Relaxed structures: Cu9Al4 with Fe on 4 of 36 Cu sites and Ga on 2 of 16 Al sites

The cell and atoms relaxed within their starting symmetry. The learned potential PET-MAD chose the sites of any additives.

The crystal (Al14Cu32Fe4Ga2), relaxed in r2SCAN:
{"group": "Cm", "cell": {"a": 12.133, "b": 12.317, "c": 8.649, "beta": 90.65}, "sites": [["Al", "2a", 0.1255, 0, 0.1228], ["Al", "2a", 0.1854, 0, 0.5275], ["Al", "2a", 0.3151, 0.5, 0.5325], ["Al", "2a", 0.3796, 0.5, 0.1181], ["Al", "4b", 0.1328, 0.3293, 0.1923], ["Al", "4b", 0.1734, 0.3589, 0.8169], ["Al", "4b", 0.3631, 0.172, 0.1925], ["Al", "4b", 0.4984, 0.3812, 0.8785], ["Al", "4b", 0.4992, 0.3057, 0.4616], ["Cu", "2a", 0.0003, 0, 0.6462], ["Cu", "2a", 0.0005, 0.5, 0.1484], ["Cu", "2a", 0.0051, 0.5, 0.8557], ["Cu", "2a", 0.1119, 0.5, 0.6131], ["Cu", "2a", 0.1692, 0, 0.8277], ["Cu", "2a", 0.1754, 0.5, 0.3276], ["Cu", "2a", 0.1835, 0.5, 0.0337], ["Cu", "2a", 0.3204, 0, 0.0255], ["Cu", "2a", 0.3225, 0, 0.3225], ["Cu", "2a", 0.3937, 0, 0.6066], ["Cu", "4b", 0.0001, 0.3978, 0.3996], ["Cu", "4b", 0.0009, 0.326, 0.6756], ["Cu", "4b", 0.1419, 0.1728, 0.6796], ["Cu", "4b", 0.1733, 0.1468, 0.3163], ["Cu", "4b", 0.1779, 0.3244, 0.5023], ["Cu", "4b", 0.3233, 0.1767, 0.4986], ["Cu", "4b", 0.3235, 0.3232, 0.0046], ["Cu", "4b", 0.3254, 0.3562, 0.315], ["Cu", "4b", 0.357, 0.3254, 0.6814], ["Cu", "4b", 0.4964, 0.1834, 0.9696], ["Cu", "4b", 0.4998, 0.3318, 0.1669], ["Fe", "2a", 0.0025, 0, 0.3542], ["Fe", "2a", 0.326, 0.5, 0.8265], ["Fe", "4b", 0.1785, 0.1778, 0.9989], ["Ga", "4b", 0.327, 0.1377, 0.8056]]}
